Crystal record: BaSr2RuO5 (Imm2)

This crystal was modelled from Ba3IrO5 (Immm; itself a constructed crystal) by replacing Ir by Ru, then replacing 66.7% of the Ba by Sr in an ordered pattern.

We optimised the atoms and lattice with plane-wave PBEsol in VASP, keeping the symmetry. We then ran r2SCAN (VASP) on the result. For comparison we relaxed it with the machine-learned potential SevenNet-0.

Computing times, on virtual CPUs of a shared Intel Xeon server
Method | k-points | One run
PBEsol (VASP) | 9×9×9 | not given
r2SCAN (VASP) | 9×9×9 | not given
HSE06 (VASP) | 5×5×5 | not given
SevenNet-0 | n/a | under 1 s on 1 CPU
PBEsol+DMFT (w2dynamics) | 10×10×10 | 21 min on 8 CPUs
One run is the wall time to compute the 9-atom cell from scratch, at fixed geometry with those k-points, plus any analysis of its bands, orbitals and charges, which differs between methods. DMFT's k-points and times are for primitive cells, which can have fewer atoms, and one run covers its bands and all the iterations of its loop.

The density of states is a broadened average over interpolated bands, and can be 20% or more from the value at the Fermi level itself. The spins were started parallel, and another order may lie lower. The k-mesh alone can make changes of about 3% in the density of states, so its trend here is hardly resolved.

The crystal is orthorhombic (Imm2). Its primitive cell in POSCAR format:
BaSr2RuO5
1.0
-3.7297 0 0
0 5.9626 0
1.8648 -2.9813 -6.064
O Sr Ba Ru
5 2 1 1
Direct
0.0023 0.5023 0.0046
0.6215 0.8577 0.243
0.3811 0.1282 0.7623
0.6215 0.3853 0.243
0.3811 0.6341 0.7623
0.9952 0.9952 0.9904
0.2123 0.7123 0.4247
0.7841 0.2841 0.5683
0.5008 0.5008 0.0016

At 0 K, SevenNet-0 finds it unstable, with imaginary vibration at the zone centre (down to 40i cm⁻¹). Its PBEsol energy of mixing from Ba3RuO5 and Sr3RuO5 in the Immm structure is +36 meV/atom.

Formation energy (eV/atom): PBEsol gives −2.270, SevenNet-0 gives −2.159
Spin moment per atom (μB): PBEsol gives 0.05, r2SCAN gives 0.09
Volume per atom (Å³): PBEsol gives 14.98, SevenNet-0 gives 15.85
Density of states within 0.4 eV of E_F (states/eV per atom): PBEsol gives 0.38, r2SCAN gives 0.31

It has no band gap in PBEsol, and the states at the Fermi level are mainly Ru d and O p. Dynamical mean-field theory (PBEsol+DMFT in w2dynamics; U = 4.8 eV and J = 0.62 eV on Ru d; a static U of 8 eV on O p) describes the paramagnet at 600 K. Such results depend on U and J, and some true Mott insulators stay metals. The paramagnet is a metal whose quasiparticles are damped, so its mass enhancement is rough. It has a mass enhancement of 2.8 and unscreened d moments of up to 1.2 μB.